Relaxed structures from a DFT study of Ta on Al's site in ScAl7N8 (Cm)

They can include metastable forms and reference structures, such as a clean host or a free molecule. Learned potentials proposed many of the starting structures, and made any amorphous part.

A periodic cell (Al27N32Sc4Ta, charge -2, net moment 2 μB), relaxed in HSE06:
64
Lattice="-5.0116 6.3218 5.4805 5.0116 6.3218 -5.4805 -5.0257 6.3218 -5.484" pbc="T T T"
Al 0.012 11.048 -8.175
N -0.679 9.517 -7.417
Al -2.542 9.472 -7.32
Al -2.459 12.633 -7.308
N -0.552 12.633 -7.294
Al -2.542 15.794 -7.321
Sc 0.016 9.289 -5.504
N -3.052 9.459 -5.472
N 2.103 9.478 -5.464
N -2.936 12.633 -5.478
N -3.052 15.808 -5.472
N 2.313 6.312 -5.406
Al -4.987 9.472 -5.435
Sc -5.002 12.633 -5.395
Al -4.987 15.796 -5.435
Al -2.418 11.038 -4.574
N -0.549 11.092 -4.556
Al -2.418 14.229 -4.574
Al -2.533 7.858 -4.499
Al 2.594 7.932 -4.508
N -5.554 8.002 -4.456
N -5.594 10.945 -4.474
N -5.594 14.322 -4.475
N -5.554 17.265 -4.456
N -0.7 7.798 -4.349
N -3.03 11.002 -2.782
Al -0.01 11.044 -2.779
N -3.031 14.264 -2.782
N -3.108 4.729 -2.664
N 1.914 4.747 -2.713
Al -0.002 4.762 -2.681
Al -4.999 7.896 -2.694
N -3.108 7.894 -2.665
Al -0.002 7.86 -2.682
N 1.914 7.875 -2.714
Al -4.963 10.975 -2.697
Al -4.963 14.291 -2.7
N -5.76 12.634 -2.065
N -0.614 12.633 -2.005
N -5.691 9.427 -1.937
Al -7.63 12.634 -1.862
Al -2.533 12.633 -1.854
N -0.522 3.141 -1.786
Al -2.427 3.152 -1.81
Al -2.502 6.312 -1.796
N -0.617 6.312 -1.821
Al -2.427 9.471 -1.81
N -0.521 9.482 -1.787
Ta -4.918 12.631 -0.332
Al -4.984 6.312 0.034
N -3.026 6.311 0.048
N -2.908 9.467 0.016
Sc -4.995 9.657 -0.024
N -8.061 12.633 -0.013
Sc -0.165 12.633 -0.014
N -5.561 7.853 0.924
Al -2.459 4.711 0.958
Al -2.459 7.912 0.957
Al -2.418 11.013 0.972
Al -7.545 11.087 0.982
N -5.712 11.147 1.133
N -3.127 4.715 2.741
Al -5.021 7.901 2.701
N -3.128 7.908 2.741

A periodic cell (Al27N32Sc4Ta, charge -3, net moment 3 μB), relaxed in HSE06:
64
Lattice="-5.0116 6.3218 5.4805 5.0116 6.3218 -5.4805 -5.0257 6.3218 -5.484" pbc="T T T"
Al 0.012 11.039 -8.174
N -0.675 9.509 -7.408
Al -2.534 9.476 -7.33
Al -2.452 12.642 -7.333
N -0.549 12.642 -7.308
Al -2.534 15.808 -7.33
Sc 0.059 9.256 -5.509
N -3.06 9.473 -5.49
N 2.151 9.53 -5.481
N -2.91 12.642 -5.5
N -3.06 15.811 -5.49
N 2.47 6.32 -5.448
Al -4.989 9.497 -5.434
Sc -4.974 12.642 -5.393
Al -4.989 15.787 -5.434
Al -2.399 11.036 -4.596
N -0.532 11.093 -4.573
Al -2.399 14.248 -4.596
Al -2.562 7.857 -4.517
N -5.542 8.032 -4.453
Al 2.6 7.964 -4.55
N -5.567 10.972 -4.458
N -5.567 14.312 -4.458
N -5.542 17.252 -4.453
N -0.746 7.801 -4.348
N -3.006 11.01 -2.807
Al 0.013 11.054 -2.796
N -3.006 14.274 -2.807
N -3.114 4.738 -2.667
Al -0.011 4.77 -2.696
N 1.914 4.756 -2.74
Al -5 7.923 -2.694
N -3.114 7.902 -2.667
Al -0.011 7.87 -2.696
N 1.914 7.885 -2.74
Al -4.955 11.042 -2.637
Al -4.955 14.242 -2.637
N -5.736 12.642 -2.026
N -0.587 12.642 -2.041
N -5.686 9.453 -1.927
Al -2.492 12.642 -1.901
Al -2.418 3.162 -1.828
N -0.51 3.151 -1.799
Al -2.5 6.32 -1.803
N -0.61 6.32 -1.821
Al -2.417 9.478 -1.828
N -0.51 9.489 -1.799
Al -7.578 12.642 -1.84
Ta -4.702 12.642 -0.187
Al -4.976 6.32 0.025
N -3.017 6.32 0.042
N -2.86 9.432 -0.001
Sc -4.952 9.706 -0.029
N -8.111 12.642 -0.017
Sc -0.218 12.642 -0.024
N -5.543 7.869 0.907
Al -2.411 10.999 0.931
Al -2.427 4.739 0.96
Al -2.427 7.901 0.96
Al -7.573 11.105 0.964
N -5.758 11.161 1.132
N -3.111 4.727 2.735
Al -4.999 7.908 2.684
N -3.111 7.913 2.735

A periodic cell (Al27N32Sc4Ta, charge -4), relaxed in HSE06:
64
Lattice="-5.0116 6.3218 5.4805 5.0116 6.3218 -5.4805 -5.0257 6.3218 -5.484" pbc="T T T"
Al 0.033 11.047 -8.189
N -0.674 9.537 -7.441
Al -2.528 9.466 -7.34
Al -2.433 12.642 -7.332
N -0.526 12.642 -7.318
Sc 0.063 9.277 -5.558
N -3.037 9.46 -5.5
N 2.157 9.517 -5.46
N -2.897 12.642 -5.502
N -3.037 15.824 -5.5
N -3.153 6.32 -5.442
N 2.415 6.32 -5.374
Al -4.962 9.512 -5.412
Sc -4.961 12.642 -5.38
Al -4.963 15.772 -5.412
Al -2.36 11.024 -4.619
N -0.501 11.102 -4.606
Al -2.36 14.26 -4.618
Al -2.53 7.859 -4.514
Al 2.607 7.948 -4.524
N -5.536 8.043 -4.457
N -5.536 17.241 -4.457
N -0.697 7.832 -4.364
N -5.538 10.986 -4.411
N -5.538 14.298 -4.411
N -2.882 10.915 -2.854
N -2.882 14.37 -2.854
Al -0.065 11.037 -2.798
N -3.088 4.756 -2.663
Al 0.019 4.775 -2.707
N 1.931 4.757 -2.727
Al -4.979 7.915 -2.709
N -3.088 7.884 -2.663
Al 0.019 7.865 -2.706
N 1.931 7.884 -2.727
Al -4.841 11.057 -2.578
Al -4.841 14.227 -2.578
N -5.686 9.425 -1.96
N -6.016 12.642 -2.029
N -0.614 12.642 -2.023
Al -7.54 9.496 -1.86
Al -2.382 3.189 -1.816
N -0.489 3.189 -1.767
Al -2.47 6.32 -1.795
N -0.585 6.32 -1.825
Al -2.382 9.451 -1.816
N -0.49 9.452 -1.767
Al -7.802 12.642 -1.823
Al -2.703 12.642 -1.848
Ta -5.003 12.642 -0.451
Sc -4.949 9.686 -0.078
Al -4.937 6.32 0.012
N -2.855 9.445 0.02
Sc -0.279 12.642 -0.017
N -2.977 6.32 0.052
N -5.513 7.861 0.874
Al -2.412 4.733 1
Al -2.412 7.907 1
Al -2.404 11.014 0.956
Al -7.541 11.103 0.967
N -5.708 11.131 1.116
N -3.185 4.703 2.731
Al -5.077 7.925 2.683
N -3.185 7.937 2.731

A periodic cell (Al27N32Sc4Ta), relaxed in HSE06:
64
Lattice="-5.0116 6.3218 5.4805 5.0116 6.3218 -5.4805 -5.0257 6.3218 -5.484" pbc="T T T"
Al 0.009 11.052 -8.188
N -0.659 9.501 -7.42
Al -2.53 9.476 -7.326
Al -2.454 12.633 -7.311
N -0.551 12.633 -7.301
Al -2.53 15.791 -7.326
Sc -0.016 9.328 -5.486
Al -4.986 9.461 -5.461
N -3.04 9.456 -5.469
N 2.07 9.476 -5.479
N -2.941 12.633 -5.482
Al -4.986 15.805 -5.461
N -3.04 15.81 -5.469
Sc -5.006 12.633 -5.422
Al -2.438 11.046 -4.573
Al -2.437 14.22 -4.573
Al -2.521 7.856 -4.501
N -5.579 7.972 -4.489
Al 2.591 7.96 -4.521
N -5.605 10.937 -4.507
N -0.562 11.097 -4.537
N -5.605 14.329 -4.507
N -5.579 17.294 -4.489
N -0.68 7.744 -4.372
Al -4.982 10.954 -2.765
N -3.063 11.033 -2.752
Al 0.04 11.045 -2.778
N -3.063 14.233 -2.752
Al -4.982 14.312 -2.765
N -3.109 4.723 -2.689
Al 0.001 4.768 -2.677
N 1.922 4.75 -2.735
Al -5.002 7.892 -2.708
N -3.109 7.9 -2.689
Al 0.001 7.855 -2.677
N 1.922 7.872 -2.735
N -5.589 12.633 -1.989
Al -2.413 12.633 -1.97
N -0.567 12.633 -1.991
N -5.67 9.443 -1.94
Al -7.536 12.633 -1.867
N -0.522 3.136 -1.815
Al -2.438 3.157 -1.819
Al -2.512 6.311 -1.811
N -0.623 6.311 -1.837
Al -2.438 9.466 -1.819
N -0.522 9.486 -1.815
Ta -4.829 12.633 -0.201
Al -4.991 6.312 0.026
N -3.037 6.311 0.033
N -2.941 9.468 0.001
Sc -5.027 9.617 -0.006
N -7.997 12.633 -0.03
N -2.87 12.633 -0.043
Sc -0.03 12.633 -0.025
Al -2.467 4.716 0.931
N -5.573 7.847 0.944
Al -2.468 7.907 0.931
Al -2.421 10.984 0.96
Al -7.533 11.088 0.979
N -5.691 11.201 1.109
N -3.074 4.73 2.74
Al -4.971 7.9 2.702
N -3.074 7.892 2.74

A periodic cell (Al27N32Sc4Ta, charge -2), relaxed in HSE06:
64
Lattice="-5.0116 6.3218 5.4805 5.0116 6.3218 -5.4805 -5.0257 6.3218 -5.484" pbc="T T T"
Al 0.003 11.075 -8.187
N -0.669 9.548 -7.438
Al -2.523 9.473 -7.326
Al -2.455 12.633 -7.292
N -0.551 12.633 -7.278
Al -2.522 15.793 -7.327
Sc -0.019 9.254 -5.51
N -3.047 9.456 -5.467
N 2.073 9.451 -5.473
N -2.95 12.633 -5.466
N -3.046 15.811 -5.467
Al -4.995 9.436 -5.429
Al -4.995 15.831 -5.43
Sc -5.017 12.633 -5.339
Al 2.546 7.874 -4.558
Al -2.42 11.044 -4.568
N -0.553 11.091 -4.55
Al -2.42 14.222 -4.569
N -5.577 7.934 -4.481
Al -2.487 7.892 -4.479
N -5.605 10.901 -4.481
N -5.605 14.366 -4.483
N -5.578 17.332 -4.481
N -0.689 7.838 -4.242
N -3.036 11.022 -2.769
Al 0.001 11.036 -2.783
N -3.036 14.245 -2.77
N -3.113 4.732 -2.667
N 1.937 4.756 -2.711
Al -5.008 7.87 -2.707
N -3.113 7.89 -2.667
N 1.936 7.866 -2.712
Al -4.963 10.935 -2.711
Al -4.964 14.333 -2.714
Al 0.032 4.756 -2.612
Al 0.032 7.867 -2.613
N -5.672 12.636 -2.178
N -5.68 9.395 -1.958
N -0.587 12.633 -1.984
Al -7.561 12.634 -1.936
Al -2.476 12.633 -1.864
Al -2.434 3.146 -1.805
N -0.522 3.121 -1.765
Al -2.491 6.312 -1.792
N -0.603 6.312 -1.767
Al -2.434 9.476 -1.805
N -0.522 9.502 -1.766
Ta -5.266 12.63 -0.315
Al -4.98 6.312 0.04
N -2.939 9.494 0.007
Sc -5.031 9.692 -0.03
N -7.88 12.633 -0.038
N -2.911 12.633 -0.028
N -3.02 6.312 0.054
Al -2.47 4.681 0.939
N -5.564 7.854 0.931
Al -2.47 7.942 0.939
Al -2.466 11.071 0.922
Al -7.498 11.053 1.002
N -5.7 11.107 1.241
N -3.117 4.712 2.729
Al -5.01 7.909 2.697
N -3.117 7.911 2.729
Sc -4.988 6.311 5.442

A periodic cell (Al27N32Sc4Ta, charge -3, net moment 5 μB), relaxed in HSE06:
64
Lattice="-5.0116 6.3218 5.4805 5.0116 6.3218 -5.4805 -5.0257 6.3218 -5.484" pbc="T T T"
Al 0.006 11.025 -8.176
N -0.649 9.472 -7.394
Al -2.521 9.464 -7.306
Al -2.438 12.642 -7.315
N -0.537 12.642 -7.302
Sc 0.061 9.329 -5.492
Al -5.009 9.506 -5.46
N -3.088 9.491 -5.485
N 2.158 9.52 -5.482
N -2.92 12.642 -5.485
Al -5.009 15.778 -5.46
N -3.088 15.794 -5.485
Ta 0.367 6.32 -5.399
Sc -4.987 12.642 -5.441
Al -2.426 11.042 -4.577
N -0.549 11.103 -4.564
Al -2.426 14.242 -4.577
Al -2.61 7.874 -4.536
Al 2.596 7.944 -4.523
N -5.538 8.044 -4.454
N -5.573 10.985 -4.477
N -5.573 14.299 -4.477
N -5.538 17.24 -4.454
N -0.798 7.875 -4.412
Al 0.037 4.823 -2.779
Al 0.037 7.817 -2.779
N -3.035 11.027 -2.775
Al 0.027 11.047 -2.79
N -3.035 14.257 -2.775
N -3.122 4.734 -2.674
N 1.97 4.733 -2.693
Al -5.005 7.937 -2.696
N -3.122 7.906 -2.674
N 1.97 7.907 -2.693
Al -4.977 11.073 -2.671
Al -4.977 14.211 -2.671
N -0.569 12.642 -2.058
N -5.709 12.642 -1.988
N -0.633 6.32 -1.861
N -5.66 9.491 -1.913
Al -2.465 12.642 -1.9
Al -2.407 3.171 -1.835
N -0.505 3.172 -1.833
Al -2.513 6.32 -1.817
Al -7.532 9.499 -1.825
Al -2.407 9.469 -1.835
N -0.504 9.468 -1.833
Al -7.545 12.642 -1.828
Al -4.98 6.32 0.026
N -3.027 6.32 0.04
N -2.854 9.442 -0.002
Sc -4.95 9.633 -0.012
N -8.13 12.642 -0.019
N -2.482 12.642 -0.008
Sc -0.233 12.642 -0.028
N -5.561 7.859 0.917
Al -7.621 11.089 0.944
Al -2.425 4.74 0.959
Al -2.426 7.9 0.959
Al -2.415 11.018 0.958
N -5.809 11.087 1.069
N -3.098 4.729 2.738
Al -4.985 7.915 2.691
N -3.098 7.912 2.738

A periodic cell (Al27N32Sc4Ta, charge +2), relaxed in DD-RSH-CAM:
64
Lattice="-5.0116 6.3218 5.4805 5.0116 6.3218 -5.4805 -5.0257 6.3218 -5.484" pbc="T T T"
Al 0.013 11.056 -8.211
N -0.633 9.485 -7.41
Al -2.52 9.474 -7.323
Al -2.443 12.642 -7.3
N -0.532 12.642 -7.296
Ta -0.053 6.318 -5.468
N 1.92 6.32 -5.462
Al -5 9.474 -5.461
N -3.041 9.483 -5.466
Sc -0.003 9.548 -5.49
N 2.051 9.477 -5.479
N -2.979 12.642 -5.488
Al -5 15.811 -5.462
N -3.04 15.801 -5.466
Al -2.526 7.929 -4.514
N -0.598 7.855 -4.461
N -5.592 7.965 -4.506
Al 2.576 7.959 -4.509
N -5.611 10.96 -4.515
Al -2.477 11.089 -4.548
N -0.597 11.165 -4.486
Al -2.477 14.195 -4.547
N -5.611 14.324 -4.515
N -5.592 17.319 -4.506
Al -4.978 10.985 -2.789
Al -4.977 14.3 -2.789
N -3.086 4.722 -2.721
Al 0.048 4.738 -2.663
N 1.941 4.748 -2.724
Al -4.998 7.906 -2.731
N -3.086 7.918 -2.721
Al 0.047 7.903 -2.663
N 1.94 7.892 -2.723
N -3.084 11.049 -2.729
Al 0.018 11.083 -2.732
N -3.084 14.235 -2.729
N -0.623 6.32 -1.948
N -5.644 9.478 -1.93
Al -7.507 12.642 -1.885
N -5.565 12.642 -1.898
Al -2.489 12.642 -1.896
N -0.621 12.642 -1.902
N -0.528 3.149 -1.819
Al -2.44 3.155 -1.822
Al -2.516 6.32 -1.842
Al -7.532 9.489 -1.842
Al -2.44 9.486 -1.823
N -0.528 9.492 -1.818
Al -4.985 6.32 0.034
N -3.029 6.32 0.013
Sc -0.016 6.32 0
Sc -5.014 9.414 -0.01
N -2.96 9.485 0.001
Sc -9.962 12.642 -0.007
N -7.848 12.642 -0.005
Al -2.465 4.728 0.938
Al -2.464 7.912 0.938
N -5.609 7.798 0.994
Al -7.537 11.033 0.966
Al -2.435 11.004 0.971
N -5.609 11.106 1.02
Al -4.993 7.879 2.748
N -3.083 4.751 2.75
N -3.083 7.89 2.75

A periodic cell (Al27N32Sc4Ta, charge +1, net moment 1 μB), relaxed in DD-RSH-CAM:
64
Lattice="-5.0116 6.3218 5.4805 5.0116 6.3218 -5.4805 -5.0257 6.3218 -5.484" pbc="T T T"
Al 0.012 11.05 -8.205
N -0.627 9.473 -7.405
Al -2.513 9.475 -7.325
Al -2.441 12.64 -7.303
N -0.53 12.64 -7.293
N 1.965 6.319 -5.475
Al -4.998 9.463 -5.46
N -3.045 9.485 -5.47
Sc 0.014 9.516 -5.475
N 2.068 9.47 -5.478
N -2.969 12.64 -5.487
Al -4.998 15.818 -5.46
N -3.045 15.795 -5.47
Al -2.503 7.944 -4.5
Al 2.565 7.907 -4.542
N -5.58 7.957 -4.5
N -5.603 10.95 -4.524
Al -2.465 11.085 -4.55
N -0.585 11.16 -4.494
Al -2.465 14.196 -4.55
N -5.603 14.33 -4.524
N -5.579 17.324 -4.501
N -0.624 7.898 -4.407
Al -4.963 10.985 -2.797
Al -4.963 14.296 -2.798
N -3.094 4.721 -2.706
Al 0.055 4.733 -2.671
N 1.954 4.749 -2.725
Al -5 7.909 -2.724
N -3.093 7.916 -2.706
Al 0.056 7.904 -2.671
N 1.954 7.888 -2.725
N -3.067 11.047 -2.736
Al 0.02 11.079 -2.736
N -3.067 14.234 -2.735
N -5.569 12.641 -1.994
N -0.613 6.318 -1.931
N -5.638 9.486 -1.924
Al -7.496 12.64 -1.913
Al -2.487 12.64 -1.851
N -0.602 12.64 -1.904
N -0.522 3.141 -1.809
Al -2.433 3.151 -1.819
Al -2.507 6.319 -1.839
Al -7.525 9.484 -1.845
Al -2.433 9.486 -1.819
N -0.522 9.497 -1.809
Al -4.977 6.319 0.032
N -3.019 6.319 0.019
Sc -0.006 6.319 0.005
Sc -4.997 9.443 0.005
N -2.943 9.489 0.002
Sc -9.936 12.641 -0.006
N -7.797 12.64 -0.013
Ta -5.198 12.64 -0.048
Al -2.455 4.716 0.934
Al -2.455 7.921 0.934
Al -2.446 11.052 0.938
N -5.597 7.799 0.986
Al -7.516 11.014 0.981
N -5.637 11.061 1.074
N -3.083 4.742 2.742
Al -4.991 7.88 2.744
N -3.083 7.895 2.742

A periodic cell (Al27N32Sc4Ta, net moment 2 μB), relaxed in DD-RSH-CAM:
64
Lattice="-5.0116 6.3218 5.4805 5.0116 6.3218 -5.4805 -5.0257 6.3218 -5.484" pbc="T T T"
Al -0.001 11.055 -8.196
N -0.637 9.487 -7.401
Al -2.519 9.476 -7.324
Al -2.45 12.645 -7.3
N -0.542 12.636 -7.291
Al -2.523 15.798 -7.334
N -3.041 9.476 -5.465
Sc -0.007 9.484 -5.461
N 2.056 9.468 -5.47
N -2.965 12.647 -5.479
Al -5.003 15.827 -5.47
N -3.05 15.805 -5.473
Al -4.997 9.459 -5.435
Sc -5.03 12.647 -5.434
Al -2.465 11.081 -4.55
Al -2.446 14.215 -4.553
N -5.586 7.943 -4.508
Al -2.479 7.915 -4.503
Al 2.558 7.903 -4.538
N -5.603 10.945 -4.501
N -0.585 11.162 -4.505
N -5.613 14.355 -4.529
N -5.583 17.327 -4.498
N -0.623 7.858 -4.418
Al -4.972 14.32 -2.804
N -3.113 4.725 -2.687
N 1.947 4.753 -2.719
Al -5.004 7.889 -2.734
N -3.096 7.904 -2.709
Al 0.032 7.892 -2.69
N 1.932 7.879 -2.727
Al -4.985 10.992 -2.736
N -3.068 11.046 -2.746
Al 0.016 11.082 -2.748
N -3.067 14.246 -2.739
Al 0.042 4.745 -2.619
N -5.671 9.431 -1.976
N -5.588 12.704 -2.045
N -0.617 6.334 -1.874
Al -7.491 12.644 -1.915
Al -2.484 12.638 -1.865
N -0.603 12.65 -1.931
N -0.526 3.138 -1.775
Al -2.436 3.156 -1.809
Al -2.508 6.319 -1.823
Al -2.439 9.486 -1.824
N -0.525 9.503 -1.817
Ta -5.145 12.5 -0.109
Al -4.984 6.342 0.035
N -3.026 6.319 0.03
N -2.942 9.487 -0.006
Sc -5.024 9.566 -0.041
Sc -9.955 12.638 -0.024
N -7.829 12.629 -0.023
N -3.014 12.646 -0.007
Al -2.456 4.712 0.94
Al -2.471 7.934 0.931
Al -2.452 11.047 0.929
N -5.588 7.841 0.966
Al -7.519 11.025 0.997
N -5.678 11.072 1.195
N -3.09 4.743 2.741
Al -4.999 7.903 2.726
N -3.093 7.903 2.741

A periodic cell (Al27N32Sc4Ta, charge -1, net moment 1 μB), relaxed in DD-RSH-CAM:
64
Lattice="-5.0116 6.3218 5.4805 5.0116 6.3218 -5.4805 -5.0257 6.3218 -5.484" pbc="T T T"
Al 0.004 11.059 -8.188
N -0.666 9.52 -7.425
Al -2.529 9.481 -7.331
Al -2.456 12.637 -7.314
N -0.554 12.638 -7.297
Al -2.529 15.791 -7.336
Sc 0 9.306 -5.497
N -3.053 9.465 -5.475
N 2.085 9.477 -5.481
N -2.938 12.636 -5.484
N -3.044 15.807 -5.477
Al -4.995 9.457 -5.447
Sc -5.002 12.64 -5.403
Al -4.988 15.814 -5.449
Al 2.571 7.918 -4.561
Al -2.429 11.046 -4.574
Al -2.428 14.223 -4.574
Al -2.531 7.874 -4.493
N -5.577 7.971 -4.481
N -5.602 10.937 -4.504
N -0.559 11.098 -4.541
N -5.599 14.341 -4.497
N -5.57 17.299 -4.481
N -0.717 7.805 -4.322
Al -4.982 10.963 -2.754
N -3.057 11.031 -2.763
Al 0.031 11.048 -2.783
N -3.049 14.239 -2.765
N -3.115 4.728 -2.679
Al 0.009 4.761 -2.65
N 1.925 4.756 -2.736
Al -5.011 7.895 -2.708
N -3.121 7.901 -2.676
Al 0.002 7.869 -2.667
N 1.921 7.872 -2.742
Al -4.974 14.317 -2.742
N -5.603 12.641 -2.048
N -0.569 12.635 -2.004
N -5.675 9.44 -1.946
Al -7.528 12.633 -1.882
Al -2.427 12.634 -1.932
N -0.52 3.127 -1.795
Al -2.432 3.154 -1.818
Al -2.508 6.315 -1.806
N -0.619 6.318 -1.821
Al -2.435 9.474 -1.816
N -0.523 9.499 -1.796
Ta -4.949 12.627 -0.191
N -2.825 12.624 -0.051
Al -4.99 6.312 0.031
N -3.032 6.315 0.04
N -2.934 9.471 0.001
Sc -5.023 9.635 -0.012
N -7.976 12.634 -0.031
Sc -0.046 12.635 -0.033
Al -2.462 4.708 0.932
N -5.568 7.85 0.939
Al -2.46 7.92 0.935
Al -2.43 11.019 0.929
Al -7.528 11.076 0.987
N -5.708 11.141 1.175
N -3.085 4.729 2.734
Al -4.978 7.901 2.698
N -3.083 7.898 2.737

A periodic cell (Al27N32Sc4Ta, charge -2, net moment 2 μB), relaxed in DD-RSH-CAM:
64
Lattice="-5.0116 6.3218 5.4805 5.0116 6.3218 -5.4805 -5.0257 6.3218 -5.484" pbc="T T T"
Al 0.013 11.047 -8.177
N -0.679 9.519 -7.42
Al -2.541 9.473 -7.32
Al -2.457 12.633 -7.308
N -0.551 12.633 -7.296
Al -2.541 15.794 -7.319
Sc 0.015 9.296 -5.504
N -3.052 9.461 -5.471
N 2.102 9.476 -5.461
N -2.936 12.633 -5.479
N -3.053 15.806 -5.471
N 2.32 6.312 -5.408
Al -4.988 9.47 -5.433
Sc -5.001 12.633 -5.396
Al -4.988 15.797 -5.434
Al -2.419 11.039 -4.574
N -0.551 11.096 -4.553
Al -2.419 14.227 -4.573
Al -2.528 7.859 -4.498
Al 2.595 7.927 -4.509
N -5.555 8.003 -4.455
N -5.596 10.943 -4.476
N -5.596 14.324 -4.477
N -5.555 17.263 -4.455
N -0.701 7.818 -4.34
N -3.031 11.001 -2.782
Al -0.007 11.047 -2.778
N -3.031 14.265 -2.782
N -3.108 4.729 -2.665
N 1.916 4.747 -2.713
Al -0.001 4.761 -2.679
Al -4.999 7.897 -2.696
N -3.108 7.894 -2.665
Al -0.001 7.862 -2.679
N 1.916 7.876 -2.713
Al -4.964 10.971 -2.703
Al -4.965 14.295 -2.705
N -5.762 12.634 -2.079
N -0.616 12.633 -2.005
N -5.691 9.424 -1.94
Al -7.628 12.633 -1.861
Al -2.533 12.633 -1.854
N -0.524 3.138 -1.784
Al -2.427 3.152 -1.808
Al -2.502 6.311 -1.797
N -0.618 6.311 -1.822
Al -2.427 9.471 -1.808
N -0.524 9.485 -1.785
Ta -4.934 12.633 -0.337
Al -4.984 6.312 0.033
N -3.025 6.311 0.049
N -2.91 9.468 0.019
Sc -4.996 9.65 -0.024
N -8.061 12.633 -0.01
Sc -0.164 12.633 -0.012
N -5.563 7.849 0.927
Al -2.458 4.708 0.957
Al -2.458 7.915 0.956
Al -2.416 11.017 0.971
Al -7.539 11.086 0.982
N -5.712 11.128 1.141
N -3.126 4.715 2.74
Al -5.019 7.898 2.702
N -3.126 7.907 2.74

A periodic cell (Al27N32Sc4Ta, charge -3, net moment 3 μB), relaxed in DD-RSH-CAM:
64
Lattice="-5.0116 6.3218 5.4805 5.0116 6.3218 -5.4805 -5.0257 6.3218 -5.484" pbc="T T T"
Al 0.012 11.037 -8.178
N -0.676 9.511 -7.411
Al -2.534 9.476 -7.331
Al -2.45 12.642 -7.333
N -0.547 12.642 -7.312
Al -2.534 15.807 -7.331
Sc 0.056 9.267 -5.51
N -3.058 9.474 -5.491
N 2.147 9.528 -5.477
N -2.911 12.642 -5.501
N -3.058 15.81 -5.491
N 2.47 6.32 -5.445
Al -4.986 9.495 -5.431
Sc -4.974 12.642 -5.394
Al -4.986 15.789 -5.432
Al -2.399 11.038 -4.595
N -0.533 11.098 -4.571
Al -2.399 14.246 -4.595
Al -2.555 7.859 -4.515
N -5.543 8.033 -4.453
Al 2.602 7.96 -4.549
N -5.568 10.969 -4.461
N -5.568 14.316 -4.461
N -5.543 17.251 -4.453
N -0.745 7.824 -4.341
N -3.004 11.009 -2.809
Al 0.014 11.057 -2.796
N -3.004 14.275 -2.809
N -3.114 4.738 -2.666
Al -0.011 4.768 -2.694
N 1.915 4.755 -2.74
Al -4.999 7.925 -2.697
N -3.114 7.902 -2.666
Al -0.011 7.873 -2.694
N 1.915 7.885 -2.74
Al -4.956 11.042 -2.641
Al -4.956 14.242 -2.641
N -5.738 12.642 -2.043
N -0.589 12.642 -2.04
N -5.687 9.452 -1.931
Al -2.493 12.642 -1.9
N -0.511 3.147 -1.796
Al -2.417 3.161 -1.825
Al -2.501 6.32 -1.802
N -0.612 6.32 -1.823
Al -2.417 9.479 -1.825
N -0.511 9.493 -1.796
Al -7.574 12.642 -1.84
Ta -4.722 12.642 -0.19
Al -4.975 6.32 0.023
N -3.015 6.32 0.044
N -2.864 9.435 0.003
Sc -4.955 9.696 -0.03
N -8.108 12.642 -0.013
Sc -0.217 12.642 -0.023
N -5.545 7.864 0.909
Al -2.409 11.002 0.931
Al -2.426 4.735 0.96
Al -2.426 7.905 0.96
Al -7.567 11.104 0.966
N -5.756 11.138 1.14
N -3.111 4.728 2.735
Al -4.997 7.905 2.685
N -3.111 7.913 2.735

A periodic cell (Al27N32Sc4Ta, charge -4), relaxed in DD-RSH-CAM:
64
Lattice="-5.0116 6.3218 5.4805 5.0116 6.3218 -5.4805 -5.0257 6.3218 -5.484" pbc="T T T"
Al 0.031 11.047 -8.191
N -0.676 9.544 -7.438
Al -2.529 9.468 -7.34
Al -2.434 12.642 -7.332
N -0.528 12.642 -7.319
Al -2.529 15.816 -7.34
Sc 0.062 9.284 -5.555
N -3.038 9.462 -5.501
N 2.157 9.515 -5.46
N -2.898 12.642 -5.503
N -3.038 15.822 -5.501
N -3.147 6.32 -5.442
N 2.429 6.32 -5.371
Al -4.963 9.51 -5.411
Sc -4.962 12.642 -5.383
Al -4.963 15.774 -5.411
Al -2.361 11.025 -4.616
N -0.504 11.104 -4.603
Al -2.361 14.26 -4.616
Al -2.528 7.862 -4.511
Al 2.611 7.947 -4.524
N -5.536 8.043 -4.457
N -5.536 17.241 -4.457
N -0.7 7.846 -4.359
N -5.54 10.984 -4.417
N -5.541 14.3 -4.417
N -2.885 10.914 -2.855
N -2.885 14.37 -2.855
Al -0.06 11.04 -2.797
N -3.091 4.756 -2.662
Al 0.016 4.774 -2.706
N 1.929 4.757 -2.728
Al -4.98 7.915 -2.711
N -3.091 7.884 -2.662
Al 0.016 7.867 -2.706
N 1.929 7.884 -2.728
Al -4.846 11.048 -2.583
Al -4.846 14.235 -2.583
N -5.688 9.418 -1.957
N -6.011 12.642 -2.032
N -0.609 12.642 -2.022
Al -2.381 3.187 -1.817
N -0.491 3.186 -1.767
Al -2.472 6.32 -1.796
N -0.589 6.32 -1.828
Al -2.381 9.453 -1.817
N -0.492 9.455 -1.767
Al -7.791 12.642 -1.825
Al -2.699 12.642 -1.847
Ta -5.01 12.642 -0.457
Sc -4.949 9.679 -0.075
Al -4.94 6.32 0.013
N -2.855 9.447 0.021
Sc -0.273 12.642 -0.015
N -2.978 6.32 0.052
N -5.516 7.858 0.877
Al -2.412 4.731 0.998
Al -2.412 7.909 0.998
Al -2.4 11.015 0.957
Al -7.54 11.101 0.969
N -5.711 11.116 1.121
N -3.182 4.704 2.731
Al -5.071 7.922 2.683
N -3.182 7.937 2.731
